Relaxed surfaces of SrCd2In (Amm2)

Miller indices refer to the conventional cell with roughly a = 7.7 Å, b = 4.9 Å, c = 11.7 Å. A slab's termination, or an adsorbate's site, needn't be the most stable one. Unless it was free, the lattice is the bulk crystal's, which may come from another functional.

A (001) slab (12 Cd, 6 In and 6 Sr atoms), relaxed in r2SCAN with the first 8 atoms held:
24
Lattice="4.918 0 0 0 7.6159 0 0 0 30.7613" pbc="T T F"
Sr 2.459 3.808 13.479
Cd 0 1.454 13.975
Cd 0 6.162 13.975
Cd 2.459 0 14.891
Cd 0 3.808 15.839
In 2.459 2.322 16.86
In 2.459 5.294 16.86
Sr 0 0 17.282
Sr 0 3.808 7.739
Cd 2.459 1.469 8.287
Cd 2.459 6.147 8.287
Cd 0 0 8.936
Cd 2.459 3.808 10.099
In 0 2.291 11.058
In 0 5.325 11.058
Sr 2.459 0 11.558
Sr 0 3.808 19.187
Cd 2.459 1.48 19.787
Cd 2.459 6.136 19.787
Cd 0 0 20.599
Cd 2.459 3.808 21.722
In 0 2.323 22.526
In 0 5.293 22.526
Sr 2.459 0 23.026

A (211) slab (16 Cd, 8 In and 8 Sr atoms), relaxed in r2SCAN with the first 16 atoms held:
32
Lattice="6.2807 0 0 -2.4298 11.8287 0 0 0 25.5348" pbc="T T F"
In 0.561 10.174 10.614
Cd -1.342 7.792 10.676
Sr 4.341 1.445 11.04
Cd 1.298 3.372 11.319
In 4.916 4.798 11.254
Sr 1.805 6.768 11.538
Cd 1.179 0.43 11.894
Cd 3.224 9.866 12.007
In -1.365 6.712 13.527
Cd 3.013 4.33 13.59
Sr -0.014 9.812 13.954
In 2.99 1.336 14.167
Cd 3.224 11.739 14.233
Sr -0.12 3.305 14.452
Cd 3.104 8.796 14.808
Cd 1.298 6.404 14.921
In 4.769 1.869 7.652
Cd 0.631 11.447 7.954
Sr -0.075 5.043 8.061
In 0.448 8.42 8.156
Cd 3.077 6.823 8.41
Sr 3.725 10.237 8.535
Cd 1.23 1.637 8.962
Cd 3.097 3.986 8.966
Cd 1.063 0.789 16.508
In 2.883 3.19 16.594
Sr 4.195 6.421 16.994
Cd 1.036 8.228 17.116
In -1.472 9.83 17.222
Sr 1.798 11.547 17.351
Cd 5.657 2.954 17.644
Cd 1.023 5.254 17.573

A (104) slab (16 Cd, 8 In and 8 Sr atoms), relaxed in r2SCAN with the first 14 atoms held:
32
Lattice="4.918 0 0 2.459 16.2914 0 0 0 25.8949" pbc="T T F"
Cd 2.459 9.194 11.309
Sr 2.459 13.266 11.308
Cd 2.459 3.613 11.433
In 4.918 10.945 11.737
Sr 4.918 1.236 11.805
Cd 4.918 5.297 11.775
In 4.918 8.167 12.791
Cd 4.918 15.502 13.103
Cd 2.459 2.073 14.011
Sr 2.459 6.145 14.01
Cd 4.918 12.783 14.135
In 4.918 3.824 14.439
Sr 2.459 10.407 14.507
Cd 2.459 14.468 14.477
Cd 2.458 13.906 8.147
Cd 4.919 0.444 8.49
Sr 4.919 4.132 8.621
Cd 2.456 10.855 8.781
In 2.46 1.888 8.918
Cd 4.916 12.366 8.948
Sr 4.916 8.498 9.072
In 4.918 15.344 9.894
Cd 2.459 6.32 10.211
In 4.917 1.069 15.709
Cd 4.917 8.487 16.04
Cd 4.919 5.691 16.699
Cd 4.918 11.349 16.821
Sr 4.918 15.169 16.756
Sr 2.459 3.329 17.116
In 2.46 12.85 17.167
Cd 2.46 7.005 17.306
In 2.457 9.791 17.909

A (113) slab (16 Cd, 8 In and 8 Sr atoms), relaxed in r2SCAN with the first 14 atoms held:
32
Lattice="9.0658 0 0 -4.0018 8.4738 0 0 0 25.6486" pbc="T T F"
Cd 3.73 3.742 11.037
Cd 1.175 5.301 11.237
Sr 5.064 0.601 11.376
Sr -2.137 6.216 11.413
In 1.779 1.478 11.617
Cd -0.803 3.096 11.729
Cd 3.618 6.455 12.313
In 5.681 3.321 13.335
Cd 1.062 6.763 13.854
Cd -1.493 8.323 14.055
Sr 8.263 0.763 14.231
Sr 2.396 3.622 14.194
In -0.889 4.5 14.435
Cd 5.595 6.117 14.547
In -1.909 5.671 7.828
Cd 6.33 0.711 8.385
Cd 3.636 2.121 8.466
Sr 0.373 3.133 8.546
Sr 3.819 6.002 8.462
In 0.523 6.875 8.706
Cd -2.146 8.433 8.844
Cd 6.135 3.44 9.366
In 8.407 0.25 10.49
Cd 4.878 1.058 15.141
In 3.136 6.402 16.232
Cd 2.36 1.398 16.714
Cd -0.363 2.81 17.018
Sr -0.192 6.716 17.026
Sr 5.469 3.836 17.096
Cd 6.857 0.647 17.24
In -3.442 7.698 17.248
Cd 2.016 4.135 17.594
